Relaxed structures: Fm-3m Ir(100) on Fm-3m ScAs(100)

2 cells of Ir(100) on 1 of ScAs(100), with [010] along [011]; the film is strained by +0.9% and +0.9% in the plane and −0.6% along its normal. The learned potential PET-MAD placed the film on the substrate, for up to three pairs of terminations. DFT then relaxed up to 6 Å on each side of the interface, with the rest of the substrate held and the rest of the film rigid, and the same atoms of each slab alone.

The interface (As5Ir14Sc5), relaxed in r2SCAN+rVV10:
24
Lattice="3.868 0 0 0 3.868 0 0 0 38.4" pbc="T T F"
As 1.936 1.936 7.08
Sc 3.866 0.005 7.261
As 3.867 0.001 9.9
Sc 1.934 1.936 9.878
Sc 0 0 12.618
As 1.934 1.934 12.618
Sc 1.934 1.933 15.32
As 0 3.868 15.336
Sc 3.867 3.867 17.975
As 1.933 1.933 18.304
Ir 3.867 1.932 20.006
Ir 1.933 3.866 20.007
Ir 1.933 1.932 21.888
Ir 3.867 3.866 22.011
Ir 3.867 1.932 23.825
Ir 1.933 3.866 23.825
Ir 1.933 1.932 25.731
Ir 3.867 3.866 25.731
Ir 3.867 1.932 27.65
Ir 1.933 3.866 27.65
Ir 1.935 1.931 29.566
Ir 0.001 3.865 29.566
Ir 0.004 1.93 31.37
Ir 1.938 3.864 31.37

The strained slab of Fm-3m Ir(100) alone (Ir14), relaxed in r2SCAN+rVV10:
14
Lattice="3.868 0 0 0 3.868 0 0 0 25.6" pbc="T T F"
Ir 3.865 1.929 7.184
Ir 1.931 3.863 7.184
Ir 1.931 1.929 8.975
Ir 3.865 3.863 8.975
Ir 3.865 1.929 10.92
Ir 1.931 3.863 10.92
Ir 1.931 1.929 12.799
Ir 3.865 3.863 12.799
Ir 3.865 1.928 14.717
Ir 1.931 3.862 14.717
Ir 1.933 1.927 16.634
Ir 3.867 3.861 16.634
Ir 0.002 1.927 18.438
Ir 1.935 3.861 18.438
